Relaxed surfaces of CaBaGaO3CuSe (P4/nmm)

Miller indices refer to the conventional cell with roughly a = 3.9 Å, c = 15.3 Å. A slab's termination, or an adsorbate's site, needn't be the most stable one. Unless it was free, the lattice is the bulk crystal's, which may come from another functional.

A (001) slab (2 Ba, 2 Ca, 2 Cu, 2 Ga, 6 O and 2 Se atoms), relaxed in r2SCAN+rVV10:
16
Lattice="3.8744 0 0 0 3.8744 0 0 0 28.8347" pbc="T T F"
O 2.906 2.906 7.773
Ba 0.969 0.969 7.89
Ga 2.906 2.906 9.669
O 2.906 0.969 10.019
O 0.969 2.906 10.019
Ca 0.969 0.969 11.445
Se 2.906 2.906 12.861
Cu 2.906 0.969 14.417
Cu 0.969 2.906 14.417
Se 0.969 0.969 15.974
Ca 2.906 2.906 17.389
O 2.906 0.969 18.815
O 0.969 2.906 18.815
Ga 0.969 0.969 19.166
Ba 2.906 2.906 20.945
O 0.969 0.969 21.062

A (001) slab (4 Ba, 4 Ca, 4 Cu, 4 Ga, 12 O and 4 Se atoms), relaxed in r2SCAN+rVV10 with the first 18 atoms held:
32
Lattice="3.8744 0 0 0 3.8744 0 0 0 44.3949" pbc="T T F"
Cu 2.906 0.969 14.417
Cu 0.969 2.906 14.417
Se 0.969 0.969 15.951
Ca 2.906 2.906 17.299
O 2.906 0.969 18.692
O 0.969 2.906 18.692
Ga 0.969 0.969 19.03
Ba 2.906 2.906 20.782
O 0.969 0.969 20.935
O 2.906 2.906 23.46
Ba 0.969 0.969 23.613
Ga 2.906 2.906 25.365
O 2.906 0.969 25.703
O 0.969 2.906 25.703
Ca 0.969 0.969 27.096
Se 2.906 2.906 28.444
Cu 2.906 0.969 29.978
Cu 0.969 2.906 29.978
O 2.906 2.906 7.768
Ba 0.969 0.969 7.884
Ga 2.906 2.906 9.664
O 2.906 0.969 10.016
O 0.969 2.906 10.016
Ca 0.969 0.969 11.439
Se 2.906 2.906 12.855
Se 0.969 0.969 31.54
Ca 2.906 2.906 32.956
O 2.906 0.969 34.379
O 0.969 2.906 34.379
Ga 0.969 0.969 34.731
Ba 2.906 2.906 36.511
O 0.969 0.969 36.627
